Relaxed point defects in SbBiO4 (C2/c)

Each is one defect in a periodic cell, named by the atoms that it adds and removes. Nearby atoms may have rearranged, and its site needn't be the most stable one. Unless it was free, the lattice is the bulk crystal's, which may come from another functional.

Sb in place of one O atom (Bi10O39Sb11, charge +2, atomic moments summing to 0.8 μB), loosely relaxed in r2SCAN+rVV10:
60
Lattice="7.47 2.4522 -5.2816 -6.0058 7.3567 0.0251 4.5416 7.3567 5.2314" pbc="T T T"
Bi 7.107 3.684 -4.029
O 4.43 7.044 -3.594
O 4.749 2.173 -3.534
O 1.909 7.904 -2.887
O 8.003 5.228 -2.782
Sb 3.74 3.689 -2.652
Sb 3.69 8.648 -2.65
Sb 3.717 13.478 -2.608
O 5.524 9.301 -2.51
O 5.528 4.497 -2.421
Bi 6.222 6.626 -2.284
O -0.373 6.894 -2.299
O 2.692 5.144 -1.742
O 8.733 7.556 -1.717
O 2.685 10.035 -1.681
Bi 0.397 3.685 -1.35
Bi 0.428 8.71 -1.414
Bi 6.37 10.87 -1.226
O 3.973 2.702 -0.959
O 4.153 7.478 -1.011
O 4.177 12.447 -0.929
O -2.045 5.188 -0.789
O 7.181 14.177 -0.352
O 1.181 1.99 -0.234
O 1.36 7.072 -0.235
O 7.196 9.164 -0.198
Sb -3.034 8.587 -0.058
Sb 3.063 6.093 -0.02
Sb 9.039 8.557 -0.029
Sb 3.054 11.043 0.064
O -1.147 8.042 0.225
O 4.774 10.129 0.188
Sb 0.709 12.732 0.16
O 4.837 15.18 0.17
O -1.212 3.019 0.335
O 4.681 5.066 0.361
O 7.998 11.935 0.812
O 1.907 4.733 0.942
O -4.022 7.15 0.896
O 1.984 9.555 0.928
O 2.201 14.303 0.933
Bi -0.213 6.319 1.065
Bi 5.692 13.51 1.3
Bi 5.626 8.549 1.394
Bi -0.619 10.473 1.566
O 3.373 7.112 1.693
O -2.758 9.61 1.654
O 3.473 11.976 1.878
O 0.639 12.682 2.198
O 6.469 10.286 2.383
O 0.529 7.752 2.458
Sb 2.312 8.547 2.606
Sb 2.414 13.467 2.736
O 4.087 9.323 2.858
O -1.949 11.752 2.855
O 1.314 10.039 3.487
O 1.295 14.93 3.488
Bi -1.155 13.421 3.919
O 2.578 7.581 4.344
Sb 1.492 10.983 5.187

Sb in place of one O atom (Bi10O39Sb11, charge +4, atomic moments summing to 0.7 μB), loosely relaxed in r2SCAN+rVV10:
60
Lattice="7.47 2.4522 -5.2816 -6.0058 7.3567 0.0251 4.5416 7.3567 5.2314" pbc="T T T"
O 3.407 9.591 -4.358
Bi 7.115 3.626 -4.032
O 4.394 7.045 -3.62
O 4.753 2.152 -3.505
O 1.912 7.906 -2.865
O 7.983 5.23 -2.83
Sb 3.74 3.662 -2.637
Sb 9.678 6.121 -2.614
Sb 3.688 8.661 -2.624
O 5.54 9.261 -2.508
O 5.534 4.41 -2.367
Bi 6.11 6.49 -2.41
O -0.361 6.859 -2.301
O 2.728 5.136 -1.721
O 8.701 7.56 -1.702
O 2.687 10.081 -1.667
Bi 0.428 8.663 -1.398
Bi 0.426 3.677 -1.295
Bi 6.424 10.861 -1.264
O 4.147 7.491 -1.012
O 3.958 2.728 -0.855
O 4.066 12.473 -0.884
O -2.017 5.13 -0.781
O 7.172 14.167 -0.36
O 1.166 1.956 -0.228
O 1.351 7.047 -0.216
O 7.223 9.218 -0.174
Sb 3.079 6.115 -0.025
Sb -3.056 8.538 -0.036
Sb 9.063 8.613 -0.049
Sb 3.118 10.995 0.07
O -1.179 7.97 0.214
O 4.836 10.143 0.18
Sb 0.904 12.965 0.198
O 4.836 15.181 0.153
O 4.844 5.193 0.296
O -1.242 3.023 0.438
O 7.979 11.923 0.832
O 1.995 4.704 0.93
O 1.958 9.614 0.882
O 2.183 14.382 0.982
Bi -0.206 6.3 1.107
Bi -0.828 10.579 1.321
Bi 5.707 13.509 1.3
Bi 5.635 8.576 1.414
O 3.379 7.133 1.679
O -2.761 9.566 1.705
O 3.426 12.004 1.793
O 0.685 12.663 2.158
O 0.531 7.775 2.436
O 6.482 10.264 2.453
Sb 2.307 8.581 2.581
O 4.068 9.382 2.822
O -1.955 11.704 2.817
Sb 2.426 13.454 2.792
O 1.271 10.015 3.47
O 1.279 14.901 3.507
Bi -1.158 13.397 3.904
O 2.608 7.614 4.326
Sb 1.47 10.943 5.16

Sb in place of one O atom (Bi10O39Sb11, charge +6, atomic moments summing to 0.7 μB), loosely relaxed in r2SCAN+rVV10:
60
Lattice="7.47 2.4522 -5.2816 -6.0058 7.3567 0.0251 4.5416 7.3567 5.2314" pbc="T T T"
Bi 6.709 3.519 -4.261
O 3.39 9.714 -4.176
O 4.715 2.205 -3.569
O 5.012 6.864 -3.549
O 8.194 5.053 -2.865
O 1.904 8.002 -2.752
Sb 3.806 8.075 -2.786
Sb 3.702 3.714 -2.679
O 5.557 4.354 -2.503
Sb 3.553 10.886 -2.463
O -0.521 7.056 -2.394
O 5.111 9.541 -2.385
O 2.784 5.287 -1.842
O 8.625 7.624 -1.775
Bi 0.406 3.647 -1.312
Bi 6.419 5.946 -1.298
Bi 0.276 8.66 -1.201
Bi 6.691 11.095 -1.043
O 3.986 12.28 -1.03
O 3.982 2.769 -0.946
O 4.03 7.59 -0.914
O 9.945 10.046 -0.883
O -1.984 5.255 -0.804
O 1.135 1.905 -0.289
O 1.186 6.919 -0.189
Sb -3.052 8.658 -0.166
O 7.158 9.212 -0.22
O 1.317 11.635 -0.184
Sb 3.015 6.136 -0.031
Sb 8.957 8.484 0.02
O -1.221 2.883 0.081
O 7.36 14.471 0.07
O 4.751 15.096 0.113
O 4.822 5.343 0.187
O -1.293 7.893 0.214
O 4.729 10.203 0.164
Sb 3.033 11.009 0.475
O 8.04 11.961 0.745
O 1.955 4.661 0.814
O 1.949 9.448 0.891
O 1.998 14.323 0.887
Bi -0.336 6.229 1.236
Bi 5.587 8.559 1.334
Bi -0.368 11.023 1.351
Bi 5.581 13.609 1.435
O -2.814 9.607 1.692
O 3.254 7.01 1.757
O 3.441 12.119 1.941
O 6.459 10.305 2.343
O 0.411 7.817 2.502
O 0.53 12.617 2.51
Sb 2.266 3.928 2.577
Sb 2.254 8.493 2.628
O 3.959 9.444 2.706
Sb 2.259 13.548 2.699
O -1.895 11.716 2.911
O 1.184 10.039 3.469
O 1.145 14.958 3.475
Bi -1.06 13.428 3.941
Sb 1.571 11.041 5.129

Sb in place of one O atom (Bi10O39Sb11, charge -2, atomic moments summing to 0.8 μB), loosely relaxed in r2SCAN+rVV10:
60
Lattice="7.47 2.4522 -5.2816 -6.0058 7.3567 0.0251 4.5416 7.3567 5.2314" pbc="T T T"
Bi 6.785 3.783 -4.193
O 4.726 6.893 -3.572
O 4.752 2.206 -3.546
O 7.555 5.745 -3.142
O 1.965 7.742 -2.842
Sb 3.841 8.384 -2.742
Sb 3.731 3.675 -2.635
Sb 3.665 13.423 -2.64
O 5.726 9.064 -2.468
O 5.509 4.428 -2.418
O -0.493 6.876 -2.443
Sb 2.724 10.656 -2.175
O 2.73 5.118 -1.724
O 8.694 7.618 -1.718
Bi 0.365 8.54 -1.368
Bi 6.366 10.86 -1.421
Bi 0.475 3.652 -1.307
Bi 6.392 6.167 -1.335
O 9.948 10.062 -0.955
O 4.035 2.681 -0.947
O 4.076 7.526 -0.92
O -2.164 5.28 -0.784
O 4.163 12.756 -0.345
O 7.107 14.185 -0.253
O 1.284 6.94 -0.229
O 7.227 9.322 -0.165
O 1.27 2.029 -0.124
O -1.313 2.992 -0.079
Sb 3.035 6.115 -0.006
Sb -2.946 8.543 0
Sb 9.012 8.536 -0.016
O 1.253 11.979 -0.021
O -1.168 7.716 0.099
O 4.778 5.315 0.193
O 4.845 10.231 0.27
Sb 3.094 11.198 0.326
O 4.84 15.275 0.273
O -3.887 6.934 0.693
O 8.036 11.943 0.82
O 1.996 4.689 0.878
O 2.044 9.575 0.939
O 2.023 14.44 0.941
Bi -0.278 6.043 1.213
Bi 5.641 8.552 1.325
Bi -0.406 11.06 1.348
Bi 5.599 13.427 1.28
O -2.413 9.5 1.638
O 3.31 7.111 1.717
O 3.221 11.901 2.107
O 0.51 7.739 2.377
O 6.491 10.248 2.407
O 0.449 12.752 2.499
Sb 2.273 8.57 2.604
Sb 2.224 13.539 2.704
O -1.966 11.834 2.825
O 4.106 9.296 2.855
O 1.262 15.098 3.432
O 1.138 10.013 3.463
Bi -1.135 13.468 3.968
Sb 1.437 11.032 5.143

Sb in place of one Bi atom (Bi9O40Sb11, charge +2), loosely relaxed in r2SCAN+rVV10:
60
Lattice="7.47 2.4522 -5.2816 -6.0058 7.3567 0.0251 4.5416 7.3567 5.2314" pbc="T T T"
O 3.352 9.581 -4.352
Sb 7.12 4.024 -3.966
O 4.832 2.213 -3.556
O 4.735 7.112 -3.565
O 7.954 5.368 -2.847
O 1.93 7.789 -2.808
Sb 3.755 3.656 -2.654
Sb 3.714 8.57 -2.636
O 5.649 4.42 -2.533
O 5.506 9.352 -2.47
O -0.491 6.906 -2.441
O 2.766 5.133 -1.751
O 8.71 7.574 -1.753
O 2.676 10.043 -1.729
Bi 0.356 3.681 -1.421
Bi 0.374 8.554 -1.317
Bi 6.374 10.993 -1.347
Bi 6.386 6.136 -1.244
O 4.003 2.69 -0.929
O -1.966 5.117 -0.895
O 4.039 7.585 -0.919
O 4.016 12.498 -0.935
O 1.207 6.876 -0.209
O 7.232 9.355 -0.21
O 1.224 11.817 -0.182
O 7.188 14.256 -0.227
O 1.098 1.973 -0.129
Sb 3.005 6.112 -0.017
Sb -3.017 8.571 0.022
Sb 9.022 8.579 -0.045
Sb 3.012 11.032 -0.009
Sb 8.969 13.5 -0.046
O 4.815 5.326 0.138
O 4.796 15.15 0.148
O -1.209 2.907 0.194
O -1.234 7.793 0.194
O 4.803 10.256 0.163
O 1.996 4.64 0.889
O 1.988 9.568 0.894
O 8.021 11.991 0.867
O 1.972 14.474 0.898
Bi -0.374 6.149 1.302
Bi 5.623 8.583 1.274
Bi -0.337 11.039 1.339
Bi 5.624 13.513 1.28
O 3.297 7.105 1.699
O -2.746 9.558 1.72
O 3.307 12.007 1.722
O 0.48 7.801 2.433
O 6.496 10.221 2.43
O 0.483 12.717 2.435
Sb 2.273 8.573 2.6
Sb -3.688 11.059 2.643
Sb 2.27 13.481 2.625
O 4.069 9.343 2.792
O -1.911 11.815 2.813
O 1.268 10.046 3.527
O 1.227 14.953 3.541
Bi -1.104 13.486 3.947
O 2.587 7.598 4.334

Sb in place of one Bi atom (Bi9O40Sb11, charge +1, atomic moments summing to 0.8 μB), relaxed in r2SCAN+rVV10:
60
Lattice="7.47 2.4522 -5.2816 -6.0058 7.3567 0.0251 4.5416 7.3567 5.2314" pbc="T T T"
O 3.403 9.569 -4.357
Sb 7.118 3.983 -3.97
O 4.744 7.11 -3.562
O 4.782 2.193 -3.549
O 7.953 5.359 -2.86
O 1.939 7.788 -2.82
Sb 3.754 3.656 -2.654
Sb 3.722 8.575 -2.641
O 5.618 4.427 -2.525
O 5.516 9.351 -2.468
O -0.484 6.895 -2.436
O 8.708 7.572 -1.756
O 2.759 5.133 -1.747
O 2.7 10.041 -1.728
Bi 0.364 3.677 -1.395
Bi 6.38 6.128 -1.268
Bi 0.38 8.559 -1.334
Bi 6.372 10.997 -1.345
O 4 2.695 -0.925
O -1.973 5.122 -0.897
O 4.036 7.586 -0.927
O 4.009 12.496 -0.935
O 1.21 6.884 -0.216
O 7.218 9.345 -0.221
O 1.216 11.807 -0.19
O 7.194 14.251 -0.226
O 1.132 1.987 -0.136
Sb 3.006 6.121 -0.019
Sb -3.012 8.573 0.021
Sb 9.014 8.577 -0.042
Sb 3.007 11.027 -0.011
Sb 8.979 13.495 -0.043
O 4.809 5.337 0.148
O -1.201 2.909 0.205
O -1.219 7.808 0.19
O 4.803 10.263 0.175
O 4.79 15.147 0.155
O 1.997 4.648 0.892
O 1.988 9.565 0.9
O 8.019 11.997 0.868
O 1.976 14.467 0.894
Bi -0.372 6.158 1.296
Bi 5.629 8.59 1.28
Bi -0.343 11.052 1.339
Bi 5.627 13.506 1.278
O 3.294 7.11 1.697
O -2.735 9.563 1.725
O 3.294 12.007 1.716
O 0.477 7.804 2.428
O 6.49 10.238 2.421
O 0.477 12.724 2.437
Sb 2.271 8.571 2.607
Sb -3.698 11.054 2.642
Sb 2.268 13.485 2.62
O 4.069 9.342 2.804
O -1.92 11.818 2.824
O 1.273 10.047 3.53
O 1.238 14.956 3.538
Bi -1.106 13.486 3.966
O 2.566 7.588 4.328

One O vacancy (Bi20O79Sb20, charge +2), loosely relaxed in r2SCAN+rVV10:
119
Lattice="-2.9284 4.9044 10.513 12.0116 0 -0.0502 -3.0774 7.3567 -10.4878" pbc="T T T"
O -1.111 7.12 -9.579
O 6.225 7.103 -8.79
O 3.413 7.792 -8.081
Sb -0.803 6.118 -7.878
Sb 5.207 8.559 -7.89
O 0.984 6.899 -7.68
O 4.187 5.143 -6.98
O -1.833 7.646 -6.951
Bi 7.816 6.094 -6.594
Bi 1.908 8.535 -6.573
O 5.475 7.597 -6.16
O -0.548 5.177 -6.145
O 8.668 4.455 -5.473
O 2.695 6.884 -5.423
Sb 10.462 3.697 -5.286
Sb 4.483 6.112 -5.265
Sb -1.37 8.483 -5.223
O 6.268 5.355 -5.071
O 0.367 7.775 -5.02
O -2.631 7.213 -4.392
O 3.457 4.687 -4.316
O 3.482 9.542 -4.35
Bi 7.115 3.695 -3.957
Bi 1.181 6.093 -3.876
Bi 6.91 8.615 -3.903
O 4.825 7.172 -3.559
O -1.384 9.562 -3.59
O -1.283 4.71 -3.532
O 7.937 5.39 -2.868
O 1.936 2.938 -2.809
O 1.956 7.789 -2.805
O -4.1 10.288 -2.842
Sb 3.749 3.67 -2.617
Sb -2.289 6.156 -2.605
Sb 3.722 8.582 -2.609
O -0.504 6.948 -2.475
O -0.484 2.006 -2.411
O 5.546 4.432 -2.429
O 5.526 9.374 -2.436
O 8.722 2.698 -1.763
O 2.732 5.164 -1.732
O -3.32 7.621 -1.73
O 2.72 10.055 -1.732
Bi 6.346 1.182 -1.346
Bi 0.359 3.654 -1.288
Bi 6.381 6.083 -1.298
Bi 0.363 8.579 -1.326
Bi 6.404 11.061 -1.298
O 4.009 2.701 -0.893
O -2.018 5.165 -0.873
O 4.039 7.595 -0.907
O -2.002 10.06 -0.93
O 1.194 2 -0.172
O 7.227 4.443 -0.173
O 1.214 6.915 -0.224
O 7.216 9.365 -0.231
O 1.198 11.798 -0.196
Sb 2.996 1.237 0.012
Sb 9.009 3.654 -0.048
Sb 3.008 6.128 -0.004
Sb -3.004 8.596 -0.012
Sb 3 11.043 -0.009
O 4.784 0.453 0.183
O 4.792 5.343 0.192
O -1.202 7.84 0.175
O 4.799 10.276 0.159
O -1.203 2.933 0.257
O 8.014 7.096 0.835
O 8.027 2.192 0.891
O 1.956 4.668 0.893
O 1.993 9.564 0.894
Bi 5.616 3.693 1.319
Bi -0.319 6.193 1.265
Bi 5.625 8.627 1.282
Bi -0.375 11.045 1.305
Bi -0.342 1.261 1.352
O 3.247 2.215 1.733
O 3.277 7.106 1.714
O -2.727 9.553 1.723
O 9.276 4.608 1.756
O 6.465 5.372 2.409
O 0.462 7.834 2.41
O 6.471 10.298 2.399
O 0.425 2.915 2.52
Sb 2.225 3.689 2.63
Sb 8.233 6.183 2.573
Sb 2.265 8.584 2.619
O 4.036 4.431 2.825
O -1.948 6.859 2.835
O 4.068 9.338 2.805
O 10.089 1.959 2.883
O 7.273 2.678 3.516
O 1.248 5.191 3.503
O 7.253 7.631 3.494
Bi -1.435 3.91 3.669
Bi 4.858 6.111 3.913
Bi -1.124 8.552 3.927
O 8.569 5.12 4.269
O 2.543 7.603 4.342
O 2.496 2.701 4.375
O 5.747 4.449 5.03
O -0.273 6.919 5.061
Sb 7.528 3.673 5.236
Sb 1.516 6.132 5.241
O 9.38 2.945 5.366
O 3.317 5.362 5.43
O -2.687 7.831 5.461
O 0.492 4.661 6.137
O 6.533 7.121 6.129
Bi 4.176 3.724 6.54
Bi -1.822 6.183 6.595
O 7.836 4.667 6.93
O 1.8 7.096 6.976
O 5.01 5.368 7.654
Sb 6.811 6.131 7.845
Sb 0.763 3.708 7.86
O 2.581 4.42 8.049
O -0.246 5.159 8.801
O 7.087 5.153 9.566
